Relaxed structures: amorphous Sn65Al26Mg9 oxide

A learned potential made each cell by melting and quenching, and DFT then relaxed it at 0 K.

A cell of the glass, with its volume free (Al10Mg3O66Sn24), relaxed in r2SCAN+rVV10:
103
Lattice="10.7774 0 0 0 10.7774 0 0 0 10.7774" pbc="T T T"
O 3.294 6.765 0.019
O 3.779 1.79 0.128
O 0.36 5.524 0.108
O 9.237 1.037 0.192
Al 3.43 0.054 0.318
O 4.805 9.731 0.262
O 9.161 7.713 0.478
O 4.643 4.079 0.736
O 6.584 2.297 0.785
O 0.991 2.524 0.849
Al 2.974 3.361 0.842
Al 1.735 6.391 0.929
O 10.659 9.944 0.878
Sn 8.563 10.017 1.025
Sn 8.502 2.452 1.441
Sn 7.687 6.787 1.439
O 5.706 6.812 1.602
O 2.146 4.791 1.777
O 7.284 8.781 1.874
O 2.693 10.429 1.901
Mg 5.257 8.814 2.068
Mg 5.749 3.494 2.254
O 1.476 7.7 2.26
O 7.916 0.667 2.433
O 7.712 4.117 2.381
O 2.995 2.574 2.555
Sn 0.89 9.776 2.573
Sn 0.994 3.297 2.79
O 9.815 2.633 3.122
O 4.955 10.555 3.086
O 8.396 6.588 3.317
O 10.721 5.036 3.446
O 9.821 9.627 3.374
O 1.066 0.86 3.545
Sn 3.311 0.865 3.512
O 4.131 7.823 3.453
O 5.246 4.764 3.693
Al 2.41 7.74 3.724
O 5.498 2.254 3.83
Sn 6.573 0.513 4.043
Sn 8.783 4.628 4.009
Mg 9.918 0.908 4.449
Sn 8.877 8.247 4.495
O 1.903 9.28 4.476
O 7.147 9.342 4.524
Sn 4.542 6.281 4.637
O 1.607 3.571 4.692
O 2.494 6.363 4.823
O 8.086 1.322 5.09
Al 5.608 3.621 5.056
O 0.043 7.41 5.076
O 7.369 3.957 5.289
Sn 0.776 5.419 5.313
O 3.19 1.123 5.538
O 9.634 5.212 5.857
O 5.449 10.661 5.89
O 7.97 7.349 5.967
Al 6.19 9.047 5.989
O 9.67 9.708 6.049
O 5.259 7.525 6.063
Sn 0.727 8.994 6.114
O 4.738 4.911 6.187
O 0.109 1.428 6.315
Sn 1.791 2.407 6.281
O 5.62 2.471 6.449
Sn 7.581 2.41 6.739
Al 4.584 1.107 6.914
O 1.453 4.39 7.035
Al 8.837 6.327 7.11
O 9.177 3.206 7.634
Sn 5.489 6.229 7.649
O 1.368 8.084 7.638
O 6.847 9.148 7.607
O 8.373 0.854 7.727
O 3.26 2.435 7.662
O 7.357 5.543 7.778
Al 10.028 1.609 7.911
O 3.401 6.381 8.012
Sn 8.725 9.728 8.075
O 9.378 7.846 8.171
O 4.013 9.224 8.247
Sn 3.053 4.407 8.254
O 9.79 5.504 8.57
O 10.458 10.656 8.634
O 5.242 0.784 8.656
O 6.969 2.901 8.804
O 4.943 4.554 9.022
O 0.365 2.329 9.126
Sn 2.74 8.039 9.108
Sn 8.262 4.332 9.235
Sn 5.721 9.538 9.26
O 5.653 7.34 9.357
Sn 10.279 7.014 9.79
O 7.675 9.789 9.936
Sn 5.447 2.415 9.95
O 2.253 4 9.997
O 2.149 10.517 9.982
Al 0.434 3.751 10.34
O 1.188 7.844 10.34
Sn 0.443 0.673 10.354
O 7.23 5.455 10.67
Sn 5.106 5.876 10.739
O 9.394 3.645 10.755

A cell of the glass, with its volume free (Al10Mg3O66Sn24), relaxed in r2SCAN+rVV10:
103
Lattice="10.6658 0 0 0 10.6658 0 0 0 10.6658" pbc="T T T"
Sn 2.319 1.409 0.045
Sn 4.186 6.248 0.078
O 7.836 5.647 0.203
O 1.238 3.07 0.379
O 5.885 7.452 0.424
O 0.75 9.051 0.376
Al 4.716 10.583 0.397
Al 2.374 8.357 0.769
O 5.159 4.678 0.927
O 6.4 10.253 0.866
O 4.192 1.529 0.977
O 9.251 10.374 0.969
O 10.584 6.053 1.146
Sn 7.814 1.108 1.187
O 3.869 9.312 1.303
O 6.568 2.646 1.407
O 2.866 6.777 1.495
O 9.275 2.396 1.686
Sn 1.689 4.937 1.747
O 1.752 0.656 1.817
Sn 6.188 8.45 2.102
Sn 4.834 3.103 2.217
Sn 0.153 10.002 2.253
Al 9.396 6.407 2.404
O 2.932 3.408 2.629
O 7.846 7.352 2.588
O 1.574 8.674 2.693
O 8.541 4.948 2.911
O 0.508 3.802 2.971
Al 9.452 3.438 3.061
Mg 3.381 9.684 3.131
O 7.517 0.724 3.177
O 5.491 6.813 3.325
Sn 1.72 1.921 3.548
Al 7.021 5.777 3.522
O 5.43 9.627 3.531
O 10.655 0.874 3.57
O 6.044 4.222 3.606
O 9.29 9.502 3.621
O 2.16 5.884 3.676
O 4.938 1.825 3.82
O 10.331 7.033 3.765
Al 6.055 0.471 4.115
Al 1.371 7.586 4.195
O 2.672 0.292 4.375
O 9.072 2.714 4.615
O 3.164 8.359 4.591
Sn 8.92 0.646 4.671
Sn 4.049 6.579 4.705
Sn 9.033 8.064 4.977
O 7.753 6.436 5.064
O 1.348 2.784 5.309
Sn 5.756 3.076 5.253
O 3.885 4.645 5.266
O 0.77 8.951 5.425
O 6.756 1.254 5.606
Sn 1.772 4.694 5.556
Al 2.438 9.748 5.731
O 1.679 6.64 5.842
O 7.915 9.633 5.778
O 10.381 4.72 5.992
Al 10.066 2.947 6.232
O 9.931 1.079 6.349
O 6.416 4.618 6.347
O 4.697 6.762 6.625
Sn 8.469 5.338 6.669
O 9.552 7.286 6.719
O 4.516 2.701 6.787
O 2.393 0.488 6.949
O 4.885 9.916 6.942
O 8.57 3.38 7.161
O 2.612 8.654 7.234
Sn 0.799 7.752 7.266
Sn 4.765 4.763 7.542
Sn 6.93 10.058 7.536
O 2.678 4.796 7.588
O 0.548 2.762 7.73
Sn 0.62 0.769 7.771
Sn 4.109 1.068 7.92
Sn 4.336 8.169 8.06
O 0.199 9.48 8.143
Mg 7.398 2.316 8.257
O 6.043 0.925 8.524
O 8.033 6.035 8.47
O 6.335 8.435 8.584
O 8.484 10.625 8.685
O 5.925 3.616 8.873
O 0.656 6.63 8.887
O 2.913 2.379 9.043
O 5.249 6.16 9.023
Sn 1.543 4.012 9.057
O 10.24 4.276 9.546
Al 7.028 7.087 9.63
O 3.634 10.636 9.647
O 0.402 0.872 9.8
O 3.293 7.85 9.809
Sn 9.809 9.616 9.839
Sn 9.676 6.112 9.881
O 8.094 2.351 10.088
O 8.718 7.925 10.11
O 2.615 4.982 10.485
Mg 10.032 2.605 10.553
Sn 6.849 3.97 10.571

A cell of the glass, with its volume free (Al8Mg4O62Sn23), relaxed in r2SCAN+rVV10:
97
Lattice="10.4432 0 0 0 10.4432 0 0 0 10.4432" pbc="T T T"
O 1.124 9.948 0.026
O 3.106 2.09 0.082
O 8.59 1.076 0.188
O 6.303 9.035 0.199
Sn 4.261 5.607 0.316
Sn 9.361 2.947 0.442
O 0.535 6.902 0.535
O 3.87 10.018 0.544
O 7.382 3.579 0.777
O 9.07 8.827 0.828
O 6.139 6.021 0.903
O 5.763 1.159 1.112
Mg 2.169 0.68 1.186
Sn 7.235 7.645 1.26
O 4.649 3.944 1.462
Mg 1.218 5.277 1.473
O 9.825 4.507 1.6
Al 5.32 9.878 1.734
Sn 8.79 0.221 1.964
O 10.372 1.644 1.95
O 3.143 5.913 2.051
Sn 10.43 7.928 2.122
Sn 6.216 2.814 2.192
O 1.961 3.718 2.495
O 5.086 8.149 2.461
O 1.976 8.658 2.534
O 7.151 9.552 2.581
O 8.456 7.005 2.661
Al 3.576 4.239 2.865
O 10.075 9.632 3.137
O 2.384 0.929 3.21
O 7.712 1.636 3.256
Sn 3.482 7.422 3.333
O 6.96 4.435 3.429
Sn 9.012 5.218 3.358
O 0.409 6.331 3.36
O 4.961 0.224 3.471
Sn 0.926 2.43 3.51
O 4.679 2.897 3.723
O 9.725 3.471 4.098
Sn 1.456 9.699 4.271
Al 3.854 1.344 4.428
O 3.793 5.252 4.388
Sn 6.543 9.83 4.535
O 0.16 1.084 4.892
O 2.493 7.858 4.948
Sn 5.701 4.506 4.998
Sn 8.599 2.182 5.139
O 2.302 2.732 5.144
O 8.777 5.665 5.332
Mg 0.646 6.873 5.335
O 7.882 8.474 5.333
O 0.244 8.765 5.512
O 5.166 8.871 5.539
O 2.652 0.219 5.677
O 7.907 0.434 5.81
O 6.964 3.092 5.927
O 4.949 1.212 5.978
O 5.68 6.215 6.05
O 0.859 5.103 6.097
Sn 2.719 4.442 6.284
O 4.586 3.769 6.488
Sn 7.549 6.868 6.472
Sn 1.236 1.585 6.657
O 9.817 2.727 6.727
Sn 9.251 9.448 6.659
Sn 4.265 9.949 6.925
Al 5.66 2.469 7.031
O 9.36 7.425 7.301
Sn 9.661 4.613 7.374
O 0.169 0.228 7.589
O 7.73 5.232 7.623
O 3.132 5.922 7.558
Al 4.811 6.759 7.695
O 2.137 3.034 7.761
O 6.42 7.732 7.965
O 3.893 8.319 7.975
O 3.138 0.372 8.41
O 5.769 10.437 8.37
O 1.242 7.93 8.567
O 8.577 9.441 8.647
O 0.288 5.589 8.74
O 5.642 2.628 8.756
Al 1.981 6.24 8.941
Al 6.819 9.149 8.949
O 5.278 5.466 8.977
O 8.779 3.779 9.16
Sn 9.849 7.481 9.332
Mg 10.109 0.405 9.485
Sn 2.656 9.055 9.537
Al 2.052 3.07 9.56
Sn 7.156 4.932 9.618
Sn 4.716 1.181 9.769
O 0.499 2.332 9.805
O 8.164 6.684 10.047
O 2.39 4.753 10.071
O 3.176 7.137 10.065

A cell of the glass, with its volume free (Al10Mg3O64Sn23), relaxed in r2SCAN+rVV10:
100
Lattice="10.6225 0 0 0 10.6225 0 0 0 10.6225" pbc="T T T"
O 7.387 5.544 0.002
O 5.323 8.679 0.062
O 6.487 3.22 0.215
Sn 4.07 7.074 0.208
Sn 1.261 9.615 0.192
O 9.001 2.127 0.498
Sn 6.996 9.34 0.836
O 3.428 3.058 0.974
O 2.723 5.584 0.959
Sn 5.122 1.911 1.133
O 8.392 7.981 1.065
O 2.535 8.281 1.052
O 9.973 5.888 1.572
O 0.945 0.336 1.658
O 6.701 0.582 1.747
Sn 6.962 4.599 1.796
O 5.248 6.213 1.758
O 3.687 0.768 2.006
Mg 1.952 2.055 2.068
Al 9.303 2.279 2.213
O 0.268 3.114 2.164
O 0.191 8.497 2.518
O 5.409 3.487 2.554
Sn 3.773 4.739 2.582
Mg 9.164 7.348 2.717
O 8.251 3.539 2.768
O 6.862 8.909 2.936
Sn 2.076 7.847 2.959
O 8.926 0.647 3.081
Sn 0.273 4.858 3.075
O 4.139 8.33 3.082
O 7.503 6.098 3.3
O 2.026 5.936 3.405
Sn 0.144 10.327 3.4
Al 7.238 0.005 3.496
O 2.636 3.416 3.535
Sn 5.788 7.233 3.613
Sn 3.994 10.37 3.631
O 2.062 9.593 4.06
O 5.71 0.591 4.21
O 0.702 1.406 4.219
O 4.723 5.569 4.181
O 10.074 6.391 4.18
O 9.958 3.888 4.66
O 3.214 1.205 5.003
Sn 8.577 5.407 5.112
O 10.153 9.462 5.131
Al 2.966 2.979 5.2
O 7.536 10.002 5.285
O 4.226 9.357 5.488
O 6.943 4.271 5.61
O 6.178 7.125 5.616
Sn 0.115 2.372 5.819
Al 9.003 10.426 6.093
O 8.949 1.564 6.182
O 4.327 3.414 6.214
O 1.588 3.674 6.154
Sn 5.211 5.289 6.191
O 8.743 7.217 6.193
Sn 2.585 10.333 6.224
Sn 5.766 10.433 6.21
O 3.521 6.246 6.439
Al 10.339 8.158 6.436
O 6.261 1.555 6.933
O 1.559 8.743 6.85
O 1.177 0.881 6.958
O 9.046 4.527 6.959
Sn 7.638 2.99 7.112
O 0.495 6.636 7.062
Sn 7.197 7.626 7.405
O 4.085 0.478 7.492
O 9.418 9.436 7.465
Al 4.713 2.312 7.669
Sn 0.291 4.771 7.723
Sn 2.412 7.101 7.717
O 6.13 9.248 7.788
O 6.312 5.938 7.957
O 0.076 2.789 8.071
O 5.937 3.541 8.232
O 3.243 2.675 8.691
O 1.909 5.384 8.771
Sn 1.557 1.426 8.89
O 8.319 2.414 8.878
O 8.36 7.777 9.044
O 3.412 8.005 9.13
Al 9.386 9.428 9.243
Mg 4.576 9.979 9.238
O 0.06 0.122 9.542
Al 6.199 4.786 9.45
O 9.884 4.855 9.529
O 2.688 0.009 9.808
Al 9.849 3.012 9.799
O 4.546 5.297 9.846
O 5.669 0.97 10
O 10.61 8.229 10.012
Sn 2.788 4.138 10.062
O 8.053 10.358 10.066
Al 7.484 1.539 10.205
O 1.075 2.849 10.296
Sn 9.224 6.568 10.449

A cell of the glass, with its volume free (Al10Mg3O66Sn24), relaxed in r2SCAN+rVV10:
103
Lattice="10.7021 0 0 0 10.7021 0 0 0 10.7021" pbc="T T T"
O 2.105 8.881 0.073
O 5.305 7.298 0.193
O 5.362 9.874 0.238
O 5.494 1.766 0.561
O 8.425 4.477 0.641
O 5.814 4.91 0.64
Al 3.772 1.323 0.713
Sn 9.688 1.293 0.653
O 0.107 5.617 0.761
Al 0.877 7.316 0.782
O 8.415 10.359 0.774
Sn 6.856 3.16 0.999
Sn 1.749 4.32 1.029
O 2.424 6.339 0.971
O 2.317 2.263 1.22
Sn 8.347 8.536 1.533
Sn 4.379 6.186 1.598
O 3.542 10.672 1.826
O 0.309 0.687 2.031
O 3.592 4.357 1.974
O 8.362 2.194 2.116
Al 4.928 9.594 2.11
Mg 1.678 9.808 2.086
Sn 9.497 5.056 2.238
O 0.445 8.272 2.239
O 4.034 8.05 2.447
O 6.635 9.15 2.402
O 8.638 6.88 2.616
O 0.665 3.674 2.689
O 6.204 3.448 3.018
Sn 1.562 1.8 3.172
O 0.188 5.934 3.502
O 5.026 5.964 3.537
O 8.985 9.365 3.488
O 3.616 2.074 3.698
Sn 4.385 4.018 3.78
Sn 10.054 7.698 3.947
O 8.816 4.279 3.981
O 4.888 9.785 4.012
O 1.847 10.627 3.99
Sn 7.72 2.551 4.055
O 6.362 0.967 4.158
Sn 7.199 9.801 4.307
Al 0.866 4.567 4.397
Al 4.526 0.758 4.474
Sn 4.687 7.739 4.473
O 2.604 4.674 4.626
O 6.668 7.974 4.934
O 9.175 1.645 4.961
O 1.053 2.709 5.027
O 0.556 8.189 5.425
O 3.092 8.372 5.579
O 4.623 3.705 5.703
O 8.931 6.947 5.786
Sn 1.672 9.885 5.816
Mg 8.926 4.858 5.885
O 3.722 0.558 6.02
O 0.272 5.14 5.985
O 6.898 2.505 6.218
O 7.047 5.164 6.239
O 5.045 6.863 6.344
O 7.618 10.186 6.25
Sn 2.673 3.522 6.438
Al 6.996 6.914 6.402
O 10.584 10.656 6.418
Sn 10.321 1.986 6.575
Sn 10.672 6.856 6.969
Al 7.247 1.052 7.052
Sn 5.919 3.896 7.272
Sn 3.415 7.386 7.327
O 9.461 3.616 7.399
O 2.679 5.321 7.368
Al 9.053 10.076 7.392
O 1.372 2.427 7.58
O 8.836 1.1 7.793
O 2.05 10.32 7.784
O 4.08 2.732 7.864
O 1.5 7.778 7.904
O 9.875 8.592 7.869
Sn 3.946 0.626 7.995
O 7.261 7.168 8.192
O 4.316 9.164 8.246
O 6.004 0.791 8.313
O 5.063 5.121 8.626
O 9.715 6.104 8.675
O 7.329 4.263 9.011
Al 3.343 5.094 8.986
O 8.043 9.607 8.966
Al 8.785 7.842 9.172
Sn 0.827 9.392 9.171
Sn 9.324 4.183 9.325
O 3.404 6.852 9.278
Mg 1.528 2.082 9.564
O 0.208 0.465 9.847
O 3.191 0.884 9.809
Sn 6.532 6.024 9.77
O 2.396 3.995 9.894
Sn 6.927 0.183 10.064
Sn 4 8.611 10.119
O 7.975 1.922 10.287
O 10.371 8.165 10.345
O 10.585 3.013 10.437
O 7.933 7.311 10.668

A cell of the glass, with its volume free (Al8Mg4O62Sn23), relaxed in r2SCAN+rVV10:
97
Lattice="10.526 0 0 0 10.526 0 0 0 10.526" pbc="T T T"
Mg 7.476 6.515 0.134
Al 4.54 8.291 0.072
O 0.102 9.607 0.107
Sn 4.261 3.775 0.222
O 2.957 9.42 0.215
O 9.535 6.154 0.275
O 7.987 8.438 0.353
Sn 7.772 2.447 0.474
Sn 2.935 0.831 0.774
O 1.275 7.602 1.087
O 5.987 3.301 1.158
Sn 9.698 8.221 1.225
O 7.598 0.743 1.532
O 0.708 3.842 1.45
Al 6.149 10.276 1.471
O 3.176 2.606 1.844
O 4.064 5.011 1.834
O 6.575 6.379 1.842
O 4.181 8.044 1.88
O 8.268 3.731 2.034
Al 2.435 8.641 2.036
O 4.64 0.534 2.067
Sn 9.815 5.071 2.212
O 1.97 10.451 2.341
Sn 6.124 4.652 2.688
O 9.354 6.906 2.687
Sn 2.432 4.326 2.922
O 6.692 9.358 2.925
O 9.525 9.373 3.014
Sn 5.684 7.63 3.272
Al 8.093 0.063 3.379
O 9.599 1.197 3.564
Sn 4.228 1.777 3.585
O 0.787 5.151 3.607
O 1.603 8.37 3.632
Sn 0.601 10.391 3.841
O 7.112 1.64 3.945
O 5.253 3.442 4.039
O 8.872 4.803 4.24
O 3.309 5.626 4.292
O 6.038 5.927 4.302
Mg 9.88 7.763 4.319
O 2.675 2.832 4.366
Sn 8.691 2.825 4.412
O 4.38 8.232 4.682
O 4.793 0.581 5.093
Sn 2.322 7.118 5.097
O 1.867 0.55 5.246
O 10.444 3.096 5.199
Al 10.454 4.976 5.413
O 8.221 7.664 5.406
O 7.858 10.302 5.381
Mg 4.767 4.86 5.507
O 0.426 6.715 5.551
O 10.523 9.417 5.659
Sn 6.579 1.25 5.93
Sn 1.512 2.418 6.117
O 1.407 4.484 6.346
O 7.901 2.71 6.383
Sn 4.433 9.391 6.357
Al 7.883 6.383 6.529
O 2.554 8.539 6.451
Sn 8.832 9.113 6.711
O 9.182 5.196 6.822
Al 1.471 10.032 6.779
O 5.384 2.817 6.855
O 6.398 5.469 6.948
O 3.59 5.763 7.035
O 5.642 8.154 7.346
O 0.521 1.083 7.363
O 3.166 0.051 7.53
O 5.768 0.209 7.474
O 2.822 2.837 7.607
Sn 6.889 3.736 7.993
O 8.413 7.404 8.011
Sn 4.317 1.573 8.085
Sn 2.129 4.798 8.149
Sn 4.987 6.487 8.269
O 0.755 9.31 8.258
O 8.566 10.205 8.36
O 0.983 6.516 8.631
Sn 9.652 5.671 8.776
O 0.276 4.001 8.86
O 5.106 4.55 9.088
Sn 10.311 0.468 9.187
O 6.895 2.179 9.231
Mg 7.051 9.016 9.239
O 7.886 4.823 9.376
O 3.454 7.394 9.427
Sn 1.591 8.179 9.656
O 5.888 7.255 9.851
O 4.234 1.81 10.04
O 2.447 4.17 10.041
O 1.47 1.489 10.113
O 9.623 2.106 10.284
Al 0.764 3.136 10.34
O 5.599 9.716 10.461
